Relaxed structures from a DFT study of a Si vacancy near the interface of Si3N4 on Si(001)

They can include metastable forms and reference structures, such as a clean host or a free molecule. Learned potentials proposed many of the starting structures, and made any amorphous part.

A periodic cell (H36N144Si325, charge -1, net moment 1 μB), relaxed in HSE06:
505
Lattice="11.5491 11.5491 0 -11.5491 11.5491 0 0.5542 0.4135 28.1478" pbc="T T T"
Si -4.99 8.933 0.039
Si 6.558 8.925 0.042
N -4.679 15.069 0.044
N 6.873 15.07 0.043
N -0.134 4.995 0.122
N -5.007 10.62 0.123
N 6.544 10.613 0.131
N -0.138 16.544 0.121
H 0.105 5.964 0.288
H 0.09 17.518 0.274
N -7.501 15.484 0.475
N 4.049 15.481 0.474
N 4.153 11.749 0.583
N -7.395 11.762 0.578
Si -1.833 11.981 0.824
Si 9.7 11.977 0.833
Si -1.62 4.535 0.996
Si -1.827 8.456 0.972
Si -1.626 16.081 0.993
Si -1.833 20.003 0.97
Si 2.494 3.454 1.158
Si -9.002 11.512 1.246
Si 2.494 15 1.156
Si -5.901 15.34 1.227
Si 5.649 15.336 1.224
Si 2.547 11.5 1.252
Si 2.825 7.7 1.371
Si -5.909 11.399 1.418
Si 5.638 11.386 1.426
Si 2.825 19.258 1.36
Si -6.33 7.817 1.565
Si 5.218 7.808 1.569
Si -1.583 2.347 2.243
Si -1.584 13.895 2.238
Si 2.138 5.64 2.38
Si -1.764 6.372 2.391
Si 2.132 17.193 2.36
Si -1.78 17.919 2.387
Si -5.654 5.791 2.523
Si -1.887 10.169 2.516
Si 9.615 10.166 2.514
Si -5.659 17.336 2.538
Si -9.381 9.629 2.59
Si 2.178 9.614 2.611
Si 5.992 13.443 2.585
Si -5.558 13.451 2.589
Si -9.273 13.345 2.719
Si 2.275 13.338 2.715
Si -5.827 9.666 2.939
Si 5.71 9.649 2.954
Si 0.195 6.034 3.734
Si -3.517 13.695 3.745
Si 8.031 13.679 3.744
Si 0.187 17.581 3.71
Si 0.211 2.139 3.811
Si -3.665 6.029 3.785
Si 0.129 9.825 3.826
Si 0.209 13.668 3.803
Si -3.671 17.58 3.8
Si 0.1 21.413 3.775
Si 3.976 5.743 3.925
Si 3.974 17.3 3.899
Si -3.716 9.828 3.961
Si 7.806 9.793 4.004
Si 4.15 13.449 4.072
Si -7.399 13.47 4.078
Si -7.703 9.723 4.232
Si 3.846 9.685 4.266
Si -3.618 4.053 5.13
Si 0.198 4.097 5.147
Si -3.625 15.612 5.145
Si 0.188 15.633 5.122
Si 0.167 19.457 5.146
Si 0.163 0.205 5.203
Si 0.225 7.859 5.232
Si 0.18 11.741 5.217
Si -3.645 11.797 5.236
Si 7.886 11.782 5.249
Si 7.811 7.825 5.321
Si -3.687 7.869 5.25
Si -7.493 15.455 5.348
Si 4.051 15.451 5.312
Si 3.955 19.233 5.323
Si 3.956 7.65 5.384
Si 4.01 11.638 5.513
Si -7.54 11.657 5.51
Si -1.72 4.045 6.53
Si -1.714 15.594 6.527
Si 2.075 4.03 6.62
Si -5.613 7.817 6.605
Si -1.733 7.842 6.567
Si -1.731 11.712 6.613
Si 9.808 11.713 6.613
Si 2.069 15.549 6.575
Si 6.021 15.55 6.574
Si -5.523 15.581 6.612
Si -1.736 19.395 6.56
Si 2.023 19.373 6.616
Si 5.89 7.708 6.735
Si -9.537 11.728 6.697
Si -5.528 11.709 6.693
Si 2.025 11.699 6.717
Si 6.008 11.683 6.715
Si 2.085 7.703 6.764
Si -1.737 2.138 7.928
Si -1.736 5.94 7.943
Si -1.733 13.687 7.925
Si -1.719 17.492 7.937
Si 2.026 2.134 7.993
Si -5.577 5.91 7.965
Si -5.573 9.735 7.981
Si 2.085 9.703 8.01
Si 5.961 9.693 8.01
Si -1.735 9.753 7.965
Si -5.552 13.677 7.981
Si 2.045 13.665 7.998
Si 5.975 13.659 7.993
Si 2.062 17.459 7.964
Si -1.745 21.303 7.962
Si 2.066 21.295 7.978
Si 2.199 5.779 8.214
Si -5.688 17.344 8.187
Si -7.535 13.675 9.239
Si -3.66 5.942 9.319
Si 0.154 5.911 9.344
Si -3.661 9.736 9.346
Si -7.53 9.759 9.301
Si 4.009 13.645 9.311
Si -3.629 13.71 9.328
Si 7.908 13.69 9.325
Si -3.634 17.485 9.306
Si 0.172 17.476 9.341
Si 4.013 17.48 9.289
Si 0.129 2.161 9.366
Si 4.021 9.64 9.356
Si 0.172 9.725 9.37
Si 7.885 9.722 9.357
Si 0.141 13.688 9.355
Si 0.167 21.291 9.357
Si 4.064 5.401 9.949
Si -7.535 11.74 10.57
Si -3.661 11.738 10.599
Si 0.166 11.715 10.632
Si 4.017 11.655 10.609
Si 7.892 11.724 10.609
Si 11.717 11.728 10.624
Si -3.678 4.062 10.719
Si -3.677 7.818 10.744
Si -3.65 15.633 10.725
Si 0.172 15.606 10.742
Si 3.997 15.587 10.681
Si 0.179 19.365 10.749
Si 4.015 19.381 10.695
Si 0.149 4.072 10.769
Si 4.02 7.682 10.784
Si 0.183 7.798 10.761
Si -3.677 19.351 10.751
Si -5.78 15.839 11.743
Si 2.25 4.263 11.83
Si -9.438 11.805 11.94
Si -5.613 11.822 11.9
Si 5.95 11.776 11.928
Si -1.756 11.679 11.967
Si 9.801 11.678 11.968
Si 2.101 11.755 11.963
Si 5.909 15.641 12.044
Si -1.77 4.073 12.098
Si -1.754 7.786 12.112
Si -5.634 7.85 12.095
Si 5.931 7.852 12.139
Si -1.739 15.625 12.093
Si 2.112 15.634 12.095
Si -1.751 19.337 12.111
Si 2.122 19.399 12.116
Si 2.112 7.84 12.161
Si -5.742 13.846 13.13
Si 2.189 2.266 13.19
Si -5.579 9.909 13.256
Si 2.066 9.872 13.343
Si 5.987 9.893 13.295
Si -1.755 13.62 13.264
Si 9.807 13.617 13.268
Si 5.881 13.684 13.313
Si 2.08 21.442 13.308
Si -1.759 9.767 13.352
Si 9.799 9.766 13.354
Si 2.139 13.659 13.351
Si 5.884 5.909 13.52
Si -1.756 5.923 13.597
Si 2.115 5.916 13.571
Si -1.746 17.472 13.593
Si 2.138 17.495 13.592
Si 5.877 17.479 13.554
Si -3.77 13.652 14.43
Si 0.235 2.09 14.51
Si 7.855 13.578 14.53
Si -7.504 10.046 14.555
Si 4.046 10.031 14.574
Si 0.168 13.581 14.591
Si -3.7 9.771 14.662
Si 0.149 9.791 14.717
Si 7.872 9.754 14.686
Si -7.533 13.808 14.701
Si 0.17 21.351 14.697
Si 4.022 13.749 14.788
Si -3.746 5.862 14.919
Si -3.748 17.401 14.904
Si 0.208 5.934 14.98
Si 0.213 17.487 14.98
Si 4.016 5.933 15.069
Si 4.021 17.488 15.103
Si 7.856 11.735 15.928
Si -3.739 11.79 15.853
Si -7.438 8.238 15.953
Si 4.109 8.219 15.96
Si 0.085 11.738 16.02
Si 11.677 11.779 15.957
Si 0.171 3.805 16.079
Si -3.788 7.895 16.134
Si 7.767 7.874 16.138
Si 4.013 11.837 16.124
Si -7.54 11.89 16.064
Si -3.693 15.305 16.057
Si 7.861 15.301 16.076
Si 0.173 15.352 16.092
Si 0.28 7.987 16.241
Si 0.29 19.549 16.233
Si -7.555 15.379 16.53
Si 3.996 15.366 16.565
H -1.948 9.824 17.125
H 9.615 9.817 17.12
Si 9.716 12.248 17.248
Si -1.893 12.252 17.242
Si -1.747 3.163 17.267
Si -1.816 8.332 17.295
Si -5.535 11.742 17.346
Si -1.757 14.715 17.262
Si -1.807 19.875 17.294
Si -5.655 8.556 17.442
Si 2.35 8.687 17.387
Si 6.029 11.711 17.385
Si -9.548 11.816 17.367
Si 1.99 11.795 17.391
Si 2.355 20.247 17.379
Si 5.896 8.535 17.451
Si -5.389 14.787 17.629
Si 6.169 14.773 17.645
Si 1.816 3.329 17.711
Si 1.814 14.868 17.726
N -5.48 10.169 18.128
N 6.079 10.138 18.165
N -9.428 10.272 18.229
N 2.113 10.255 18.251
N -5.279 13.121 18.442
N 1.636 1.659 18.459
N 2.767 7.444 18.544
N 6.276 13.11 18.458
N 1.637 13.2 18.47
N 2.777 19 18.534
N -5.904 7.415 18.733
N 5.645 7.389 18.736
H -5.155 6.738 18.83
H 6.371 6.682 18.801
H -4.747 10.139 18.844
N -1.735 3.996 18.865
N 1.341 4.532 18.933
H 0.032 7.197 18.879
H 6.824 10.097 18.867
N -1.742 15.55 18.86
N -4.898 15.894 18.937
N 6.655 15.888 18.944
N 1.342 16.079 18.94
H 0.045 18.761 18.876
N 4.019 5.107 19.432
Si 4.172 6.841 19.404
N -0.413 9.896 19.41
Si -1.621 11.159 19.361
Si 9.96 11.159 19.368
N 4.025 16.663 19.433
Si 4.18 18.398 19.402
N -0.392 21.441 19.416
Si 1.352 7.34 19.528
Si 1.365 18.902 19.524
Si -1.72 8.721 19.605
Si -1.703 20.27 19.604
Si -3.314 4.069 19.664
Si -3.32 15.623 19.659
Si -0.211 4.249 19.751
Si 1.246 10.156 19.778
Si -0.215 15.796 19.75
Si 1.268 21.716 19.767
Si 0.804 1.378 20.026
Si 0.792 12.921 20.028
N -2.783 10.082 20.114
N 8.785 10.085 20.108
N -0.87 12.427 20.17
N 10.696 12.422 20.198
Si -5.133 13.255 20.202
Si 6.42 13.255 20.214
Si -6.174 15.862 20.183
Si 5.378 15.863 20.188
Si 2.473 4.902 20.256
Si 2.475 16.46 20.257
H -1.486 13.207 20.364
H 10.075 13.198 20.389
N 1.624 8.738 20.543
N 1.655 20.3 20.533
N -3.721 14.181 20.603
N 7.832 14.179 20.61
N 0.509 14.473 20.649
N 0.519 2.93 20.65
N -6.437 14.268 20.703
N 5.114 14.269 20.709
N 1.739 6.339 20.808
N -9.931 11.549 20.788
N 1.597 11.541 20.798
N 1.745 17.899 20.805
H -7.539 10.252 20.885
H 4.01 10.252 20.881
N -2.238 7.77 20.984
H -5.398 8.697 21.024
H 6.161 8.71 21.005
N -2.232 19.32 20.98
N -3.146 5.053 21.079
N -3.147 16.604 21.077
N 4.149 7.177 21.18
N 4.157 18.728 21.181
N -0.594 5.062 21.265
N -0.593 16.612 21.263
Si 2.571 7.726 21.521
N -5.548 12.128 21.5
N 6.002 12.13 21.507
Si 2.582 19.284 21.521
H -5.023 5.799 21.606
Si -3.18 9.229 21.593
Si 8.376 9.233 21.587
H -5.027 17.352 21.599
Si -1.945 6.155 21.681
N -4.907 9.244 21.727
N 6.648 9.251 21.716
N -5.766 16.666 21.658
N 5.785 16.665 21.663
Si -1.945 17.705 21.678
N 3.093 4.385 21.808
N 3.091 15.938 21.807
N -7.545 10.412 21.892
N 4.003 10.413 21.887
Si -0.291 3.484 22.037
Si -0.294 15.032 22.035
Si -3.234 15.142 21.981
Si 8.318 15.142 21.986
Si 4.284 5.71 22.205
Si -8.886 11.487 22.223
Si 2.659 11.485 22.222
Si -6.651 13.353 22.156
Si 4.895 13.352 22.161
Si 4.286 17.26 22.207
Si -5.832 10.591 22.29
Si 5.717 10.589 22.289
N -1.755 2.767 22.37
N -8.366 13.135 22.36
N 3.179 13.134 22.357
N -1.758 14.314 22.366
H 0.051 8.729 22.469
H 0.053 20.289 22.477
Si 2.512 3.115 22.829
H -0.521 11.565 22.814
H 11.025 11.571 22.816
Si 2.511 14.665 22.827
N -0.237 7.953 23.05
N -0.236 19.505 23.048
N 2.411 8.082 23.11
N 2.412 19.633 23.11
N 0.83 3.049 23.213
N -2.568 9.545 23.227
N 8.982 9.546 23.224
N 0.829 14.599 23.212
N -2.267 6.422 23.414
N -2.265 17.972 23.412
N -3.537 15.358 23.693
N 8.013 15.357 23.698
Si -1.727 8.085 23.825
N -9.454 10.85 23.797
N 2.097 10.848 23.797
N -0.655 11.529 23.822
N 10.892 11.53 23.824
N -6.101 13.577 23.82
N 5.444 13.573 23.825
Si -1.727 19.635 23.822
N 4.223 5.942 23.915
Si 1.112 7.428 23.938
N -3.317 12.494 23.87
N 8.231 12.494 23.873
Si -2.43 13.962 23.893
Si 9.12 13.961 23.897
N 4.223 17.492 23.917
Si 1.113 18.979 23.936
N -5.482 10.822 24.003
N 6.067 10.818 24.004
N 1.37 5.789 24.113
N 1.37 17.34 24.114
H 4.427 7.926 24.244
Si -2.316 11.078 24.188
Si 9.232 11.078 24.189
H 4.427 19.478 24.247
Si 2.667 9.258 24.305
Si 2.667 20.81 24.305
N 3.086 3.522 24.374
N 3.085 15.07 24.373
Si -3.15 5.322 24.478
Si -4.952 12.428 24.453
Si 6.595 12.425 24.455
Si -3.151 16.872 24.474
H 0.613 5.278 24.555
H 0.613 16.829 24.555
N -7.25 8.834 24.687
N 4.299 8.831 24.686
Si 0.453 2.75 24.839
Si 2.838 5.195 24.754
Si 0.804 11.544 24.777
Si 0.453 14.299 24.838
Si 2.837 16.744 24.755
Si 0.803 23.095 24.779
N -4.504 6.283 24.896
N -4.504 17.832 24.892
Si 5.493 5.632 25.02
Si 5.494 17.18 25.023
N -1.255 2.524 25.061
N -1.255 14.074 25.056
Si -7.082 14.332 25.071
Si 4.465 14.331 25.075
N 1.406 8.446 25.317
Si -5.985 9.769 25.285
Si 5.563 9.765 25.285
N 1.404 19.999 25.317
N 1.302 1.487 25.538
N -1.449 8.401 25.549
N 1.301 13.035 25.539
N -1.449 19.95 25.546
N -6.316 15.68 25.791
N 5.231 15.679 25.792
N 0.408 4.081 25.914
N -2.743 10.827 25.86
N 8.804 10.826 25.861
N 0.407 15.63 25.913
N -2.427 4.884 26.013
N -2.429 16.432 26.009
N 0.345 10.719 26.15
N -4.966 12.549 26.196
N 6.58 12.543 26.2
Si -1.236 15.271 26.248
N 0.342 22.271 26.154
Si -1.235 3.722 26.251
N -4.562 8.827 26.287
N 6.985 8.825 26.286
Si 0.114 9.043 26.255
N -7.617 13.266 26.317
N 3.931 13.265 26.323
Si 0.112 20.595 26.256
Si -4.776 7.061 26.449
Si 6.773 7.059 26.447
Si -2.727 9.217 26.359
Si 8.82 9.215 26.357
N 2.821 5.325 26.496
N -6.79 10.57 26.525
N 4.756 10.565 26.525
N 2.82 16.873 26.498
N 5.196 6.506 26.568
N 5.196 18.055 26.57
Si -9.234 13.257 26.949
H -7.51 10.031 26.983
H 4.045 10.021 26.99
Si -3.547 11.921 27.045
Si 7.999 11.918 27.048
Si -6.504 12.171 27.008
Si 5.042 12.165 27.012
Si 2.313 13.253 26.952
Si 4.447 5.05 27.077
Si 4.446 16.598 27.078
Si 1.429 4.559 27.174
Si 1.426 16.107 27.175
H -1.307 3.23 27.628
H -1.311 14.774 27.623
Si -2.958 5.074 27.686
N -3.756 6.572 27.697
Si -2.961 16.619 27.683
N -3.758 18.118 27.695
Si 0.447 11.067 27.832
Si 0.445 22.617 27.837
N 2.077 3.17 27.948
N -2.512 12.842 27.929
N 9.033 12.845 27.925
N 2.074 14.717 27.95
N 0.049 9.246 28.021
N -9.516 11.878 28.006
N 2.036 11.872 28.009
N 0.047 20.795 28.023
H -3.164 7.304 28.076
H 2.992 8.295 28.09
N -2.705 8.989 28.068
N 8.842 8.983 28.063
H -3.786 14.516 28.144
H 7.768 14.517 28.138
H -3.164 18.849 28.073
H 3 19.853 28.077
